Relaxed structures: Fm-3m CeO2(110) on Cc Cu2GeSe3(010)

2 cells of CeO2(110) on 1 of Cu2GeSe3(010), with [1-12] along [100]; the film is strained by +2.6% and +1.7% in the plane and −1.8% along its normal. The learned potential PET-MAD placed the film on the substrate, for up to three pairs of terminations. DFT then relaxed up to 6 Å on each side of the interface, with the rest of the substrate held and the rest of the film rigid, and the same atoms of each slab alone.

The interface (20 Ce, 16 Cu, 8 Ge, 40 O and 24 Se atoms), relaxed in r2SCAN+rVV10:
108
Lattice="6.7544 0 0 2.2289 6.4211 0 0 0 53.76" pbc="T T F"
Se 4.342 0.842 6.533
Se 2.066 3.983 6.628
Ge 4.053 3.005 7.298
Cu 8.474 6.187 7.425
Cu 3.401 0.118 8.627
Cu 7.79 3.293 8.704
Se 5.524 4.112 8.736
Se 1.08 0.874 8.772
Ge 6.646 0.155 10.673
Se 4.372 0.816 10.713
Cu 4.47 3.204 10.699
Se 2.186 4.075 10.697
Cu 3.364 0 12.71
Se 1.094 0.86 12.702
Ge 7.739 3.352 12.727
Se 5.472 4.036 12.701
Cu 6.667 0.034 14.617
Se 2.169 4.075 14.644
Se 4.432 0.865 14.656
Cu 4.404 3.244 14.684
Ge 3.247 0.141 16.574
Se 0.981 0.826 16.6
Cu 7.855 3.211 16.59
Se 5.585 4.07 16.599
Cu 6.741 0 18.602
Se 4.471 0.86 18.594
Ge 4.362 3.352 18.618
Se 2.095 4.036 18.592
Cu 3.29 0.034 20.508
Se 1.054 0.865 20.548
Se 5.546 4.075 20.536
Cu 7.782 3.244 20.576
Ge 6.624 0.141 22.465
Se 4.358 0.826 22.491
Cu 4.478 3.211 22.482
Se 2.208 4.07 22.49
Se 5.485 4.052 24.438
Cu 3.367 0.014 24.515
Se 1.094 0.86 24.469
Ge 7.744 3.359 24.533
Cu 6.612 0.045 26.354
Cu 4.424 3.217 26.394
Se 2.229 4.104 26.44
Se 4.385 0.85 26.485
Se 1.02 0.943 28.215
Se 5.615 4.042 28.257
Ge 5.39 6.385 28.367
Cu 1.195 3.37 28.453
O 3.874 0.483 29.909
O 1.663 3.712 30.294
Ce 3.9 2.971 30.497
Ce 8.453 6.093 30.497
O 5.932 1.935 30.648
O 3.783 5.243 30.562
O 2.813 2.043 32.182
Ce 7.221 2.859 32.21
O 7.23 5.362 32.178
O 0.552 0.485 32.322
O 5.022 3.731 32.318
Ce 4.953 6.07 32.273
O 3.849 0.45 34.145
O 6.087 2.052 34.145
O 1.588 3.664 34.09
Ce 3.862 2.866 34.173
O 3.831 5.267 34.156
Ce 8.345 6.088 34.174
O 0.483 0.46 36.027
O 2.725 2.061 36.028
Ce 7.226 2.866 36.027
O 4.974 3.671 36.027
O 7.216 5.272 36.028
Ce 4.963 6.076 36.027
O 3.86 0.46 37.909
O 6.102 2.061 37.91
Ce 3.849 2.866 37.909
O 1.597 3.671 37.909
O 3.839 5.272 37.91
Ce 8.341 6.076 37.909
O 0.483 0.46 39.791
O 2.725 2.061 39.792
Ce 7.226 2.866 39.791
O 4.974 3.671 39.791
O 7.216 5.272 39.792
Ce 4.963 6.076 39.791
O 3.86 0.46 41.673
O 6.102 2.061 41.673
Ce 3.849 2.866 41.673
O 1.597 3.671 41.673
O 3.839 5.272 41.673
Ce 8.341 6.076 41.673
O 0.489 0.462 43.539
O 2.721 2.06 43.541
Ce 7.225 2.868 43.488
O 4.981 3.672 43.539
O 7.213 5.271 43.541
Ce 4.962 6.078 43.488
O 3.852 0.456 45.42
O 6.107 2.061 45.422
O 1.589 3.666 45.42
O 3.844 5.271 45.422
Ce 3.847 2.863 45.552
Ce 8.338 6.074 45.552
Ce 7.226 2.861 47.111
Ce 4.964 6.072 47.111
O 0.559 0.503 47.241
O 2.653 2.01 47.235
O 5.05 3.714 47.241
O 7.144 5.221 47.235

The strained slab of Fm-3m CeO2(110) alone (20 Ce and 40 O atoms), relaxed in r2SCAN+rVV10:
60
Lattice="6.7544 0 0 2.2289 6.4211 0 0 0 30.24" pbc="T T F"
O 3.922 0.493 6.708
O 6.013 2.009 6.708
O 1.659 3.704 6.708
O 3.75 5.22 6.708
Ce 3.837 2.857 6.841
Ce 8.328 6.067 6.841
Ce 7.214 2.857 8.435
Ce 4.951 6.067 8.435
O 0.463 0.45 8.536
O 2.72 2.053 8.537
O 4.955 3.661 8.536
O 7.211 5.264 8.537
O 3.852 0.452 10.419
O 6.084 2.052 10.418
O 1.589 3.663 10.419
O 3.822 5.263 10.418
Ce 3.837 2.858 10.461
Ce 8.329 6.068 10.461
O 0.471 0.452 12.295
O 2.713 2.053 12.296
Ce 7.214 2.858 12.295
O 4.963 3.663 12.295
O 7.205 5.264 12.296
Ce 4.951 6.068 12.295
O 3.848 0.452 14.177
O 6.09 2.053 14.178
Ce 3.837 2.858 14.177
O 1.585 3.663 14.177
O 3.827 5.264 14.178
Ce 8.329 6.068 14.177
O 0.471 0.452 16.059
O 2.713 2.053 16.06
Ce 7.214 2.858 16.059
O 4.963 3.663 16.059
O 7.205 5.264 16.06
Ce 4.951 6.068 16.059
O 3.848 0.452 17.941
O 6.09 2.053 17.942
Ce 3.837 2.858 17.941
O 1.585 3.663 17.941
O 3.827 5.264 17.942
Ce 8.329 6.068 17.941
O 0.477 0.454 19.807
O 2.709 2.052 19.809
Ce 7.213 2.86 19.756
O 4.969 3.664 19.807
O 7.201 5.263 19.809
Ce 4.95 6.07 19.756
O 3.84 0.448 21.688
O 6.095 2.053 21.691
O 1.577 3.658 21.688
O 3.832 5.263 21.691
Ce 3.835 2.856 21.82
Ce 8.326 6.066 21.82
Ce 7.214 2.853 23.379
Ce 4.952 6.064 23.379
O 0.547 0.495 23.509
O 2.641 2.002 23.503
O 5.038 3.706 23.509
O 7.132 5.213 23.503
